Relaxed structures from a DFT study of the etch step *Al + *NH2 + HF(g) + NH3(g) → *Al-F + NH3(g) + NH3(g) (HF turning NH2 into NH3, with NH3 as the proton's relay) on AlN(0001), with NH2 on three in four of the top Al atoms and NH3 on the rest

They can include metastable forms, forms that only their symmetry keeps from distorting, and reference structures, such as a clean host or a free molecule. Many lattices were held, and may come from another functional. Learned potentials proposed many of the starting structures, and made any amorphous part.

A slab (48 Al, 1 F, 34 H and 59 N atoms), relaxed in r2SCAN+rVV10 with the first 57 atoms held:
142
Lattice="10.7517 0 0 -5.3759 9.3113 0 0 0 27.5" pbc="T T F"
H 1.787 0.009 6
H -0.886 1.552 6
H 1.786 3.095 6
H 7.163 3.113 6
H 4.49 4.656 6
H 1.787 6.216 6
H 7.163 6.199 6
H -0.885 7.759 6
H 1.787 9.303 6
N 7.169 0.002 7.022
N 4.48 1.552 7.023
N 9.854 1.552 7.022
N 1.793 3.106 7.022
N 7.169 3.103 7.022
N -0.896 4.656 7.023
N 4.478 4.656 7.022
N -3.583 6.209 7.023
N 1.793 6.206 7.022
N -0.897 7.76 7.023
N 4.48 7.759 7.023
N -3.583 9.31 7.023
Al 3.621 0.063 7.587
Al 0.896 1.552 7.617
Al 6.199 1.552 7.587
Al 3.62 3.041 7.587
Al -1.755 3.167 7.587
Al 0.823 4.656 7.587
Al 6.272 4.656 7.617
Al -1.755 6.144 7.587
Al 3.62 6.271 7.587
Al 0.896 7.76 7.617
Al 6.199 7.759 7.587
Al 3.621 9.248 7.587
N 3.584 0 9.482
N 8.96 0 9.482
N 0.896 1.552 9.482
N 6.272 1.552 9.482
N -1.792 3.104 9.482
N 3.584 3.104 9.482
N 0.896 4.656 9.482
N 6.272 4.656 9.482
N -1.792 6.207 9.482
N 3.584 6.207 9.482
N -4.48 7.759 9.482
N 0.896 7.759 9.482
Al 1.792 0 10.07
Al 7.168 0 10.07
Al -0.896 1.552 10.07
Al 4.48 1.552 10.07
Al 1.792 3.104 10.07
Al 7.168 3.104 10.07
Al -0.896 4.656 10.07
Al 4.48 4.656 10.07
Al -3.584 6.207 10.07
Al 1.792 6.207 10.07
Al -0.896 7.759 10.07
Al 4.48 7.759 10.07
N 1.786 3.098 11.948
N 7.168 3.11 11.948
N 4.485 4.657 11.947
N 1.789 6.211 11.945
N 1.789 9.308 11.946
N 1.791 0.004 11.951
N -0.892 1.548 11.951
N 4.479 1.553 11.953
N -0.897 4.654 11.956
N 7.165 6.206 11.951
N -0.894 7.758 11.953
N 4.481 7.761 11.958
Al 3.582 0 12.56
Al 8.954 0.003 12.567
Al 0.895 1.55 12.586
Al 6.277 1.554 12.557
Al 3.579 3.11 12.556
Al 8.959 3.094 12.565
Al 0.901 4.656 12.561
Al 6.272 4.657 12.583
Al -1.798 6.207 12.56
Al 3.58 6.203 12.558
Al -4.474 7.762 12.57
Al 0.899 7.76 12.571
N 3.594 -0.001 14.446
N 6.278 1.556 14.431
N 3.577 3.112 14.43
N 8.965 3.09 14.446
N 0.899 4.657 14.438
N -1.794 6.207 14.447
N 3.572 6.203 14.432
N 0.893 7.762 14.448
N 0.896 1.544 14.466
N 6.274 4.661 14.46
N -4.475 7.767 14.453
N 3.569 9.309 14.45
Al 4.486 1.568 14.973
Al -0.894 4.649 14.981
Al -0.892 7.755 15.012
Al 4.474 7.75 14.979
Al 1.805 0.005 15.092
Al 7.158 0.002 15.077
Al 9.86 1.534 15.085
Al 1.787 3.105 15.071
Al 7.17 3.11 15.072
Al 4.478 4.657 15.067
Al 1.784 6.212 15.078
Al 7.161 6.212 15.095
F -0.889 7.757 16.733
N 2.002 0.067 16.929
N 7.041 0.056 16.927
N 9.904 1.364 16.935
N 4.512 1.66 16.904
N 1.692 3.106 16.929
N 7.252 3.158 16.93
N -0.913 4.573 16.92
N 4.481 4.596 16.925
N 1.811 6.223 16.931
N 7.074 6.216 16.945
N 4.475 7.73 16.91
H 1.794 2.138 17.241
H 4.498 2.671 17.165
H -1.777 4.056 17.196
H -0.064 4.051 17.214
H 5.312 7.213 17.228
H 3.616 7.258 17.239
H 4.513 8.722 17.218
H 3.673 1.194 17.272
H 5.368 1.219 17.264
H 7.253 2.204 17.291
H 3.675 5.07 17.326
H 5.273 5.125 17.288
H -0.913 5.498 17.344
H 0.971 8.746 17.325
H -2.677 8.752 17.316
H 9.071 1.681 17.421
H -0.088 1.882 17.366
H 2.451 3.587 17.402
H 6.427 3.574 17.353
H 1.615 5.338 17.386
H 7.32 5.338 17.39
H -3.143 6.936 17.415
H 1.197 6.899 17.365
H 1.188 0.046 17.532
H 2.492 9.287 17.504
